Relaxed structures from a DFT study of cleavage through a sheet of interstitial H in the (0001) plane of Co (P63/mmc); 4.78 H per nm² or 1 per 4 primitive cells of the plane, neutral cell, cut between atomic planes 1.98 Å apart

They can include metastable forms, forms that only their symmetry keeps from distorting, and reference structures, such as a clean host or a free molecule. Many lattices were held, and may come from another functional. Learned potentials proposed many of the starting structures, and made any amorphous part.

A slab (32 Co and 1 H atoms, net moment 51.5 μB), relaxed in PBEsol with the first 8 atoms held:
33
Lattice="4.9146 0 0 2.4573 4.2562 0 0 0 26.4" pbc="T T F"
Co 1.228 0.709 12.203
Co 3.686 0.709 12.203
Co 2.457 2.838 12.203
Co 4.914 2.838 12.203
Co 2.457 1.419 14.188
Co 4.914 1.419 14.188
Co 3.686 3.547 14.188
Co 6.143 3.547 14.188
Co 2.457 1.419 6.291
Co 4.914 1.419 6.29
Co 3.686 3.547 6.291
Co 6.143 3.547 6.291
Co 1.228 0.71 8.22
Co 3.686 0.71 8.22
Co 2.457 2.838 8.221
Co 4.914 2.837 8.22
Co 2.457 1.419 10.233
Co 4.914 1.419 10.231
Co 3.686 3.547 10.233
Co 6.143 3.547 10.233
Co 1.227 0.71 16.156
Co 3.687 0.71 16.156
Co 2.457 2.838 16.164
Co 4.914 2.836 16.156
Co 2.457 1.417 18.166
Co 4.914 1.419 18.165
Co 3.687 3.548 18.166
Co 6.142 3.548 18.166
Co 1.239 0.703 20.109
Co 3.675 0.703 20.109
Co 2.457 2.838 20.089
Co 4.914 2.85 20.109
H 4.914 1.419 21.072

A slab (32 Co and 1 H atoms, net moment 51.4 μB), relaxed in PBEsol with the first 8 atoms held:
33
Lattice="4.9146 0 0 2.4573 4.2562 0 0 0 26.4" pbc="T T F"
Co 1.228 0.71 12.203
Co 3.685 0.71 12.203
Co 2.456 2.838 12.203
Co 4.914 2.838 12.203
Co 2.456 1.419 14.188
Co 4.914 1.419 14.188
Co 3.685 3.547 14.188
Co 6.142 3.547 14.188
Co 2.456 1.42 6.293
Co 4.914 1.42 6.293
Co 3.685 3.547 6.295
Co 6.142 3.547 6.293
Co 1.228 0.71 8.223
Co 3.685 0.71 8.222
Co 2.456 2.838 8.223
Co 4.914 2.838 8.223
Co 2.457 1.419 10.234
Co 4.913 1.419 10.234
Co 3.685 3.547 10.235
Co 6.142 3.548 10.234
Co 1.228 0.709 16.156
Co 3.685 0.71 16.154
Co 2.457 2.839 16.156
Co 4.913 2.839 16.156
Co 2.456 1.419 18.165
Co 4.914 1.419 18.165
Co 3.685 3.547 18.164
Co 6.142 3.547 18.165
Co 1.228 0.699 20.103
Co 3.685 0.71 20.084
Co 2.466 2.844 20.103
Co 4.904 2.844 20.103
H 6.142 2.129 21.062

A periodic cell of the crystal with a sheet of the guest (Co32H, net moment 50.3 μB), relaxed in PBEsol with its height free:
{"group": "P3m1", "cell": {"a": 4.915, "c": 15.958}, "sites": [["Co", "1a", 0, 0, 0.0695], ["Co", "1a", 0, 0, 0.3127], ["Co", "1a", 0, 0, 0.5614], ["Co", "1a", 0, 0, 0.8108], ["Co", "1c", "2/3", "1/3", 0.1877], ["Co", "1c", "2/3", "1/3", 0.4372], ["Co", "1c", "2/3", "1/3", 0.6858], ["Co", "1c", "2/3", "1/3", 0.9366], ["Co", "3d", 0.0003, 0.5002, 0.0627], ["Co", "3d", 0.1667, 0.3334, 0.6861], ["Co", "3d", 0.1667, 0.3335, 0.4372], ["Co", "3d", 0.1678, 0.3357, 0.1885], ["Co", "3d", 0.1739, 0.3478, 0.9345], ["Co", "3d", 0.5, 0, 0.5617], ["Co", "3d", 0.5003, 0.0006, 0.8103], ["Co", "3d", 0.5004, 0.0008, 0.313], ["H", "1a", 0, 0, 0.9703]]}

A periodic cell of the crystal with a sheet of the guest (Co32H, net moment 50.4 μB), relaxed in PBEsol with its height free:
{"group": "P-3m1", "cell": {"a": 4.915, "c": 15.922}, "sites": [["Co", "2d", "1/3", "2/3", 0.1872], ["Co", "2d", "1/3", "2/3", 0.4367], ["Co", "2d", "1/3", "2/3", 0.6882], ["Co", "2d", "1/3", "2/3", 0.9377], ["Co", "6i", 0.1666, 0.3332, 0.0623], ["Co", "6i", 0.1666, 0.3333, 0.8131], ["Co", "6i", 0.1669, 0.3337, 0.3118], ["Co", "6i", 0.1697, 0.3394, 0.564], ["H", "1b", 0, 0, 0.5]]}
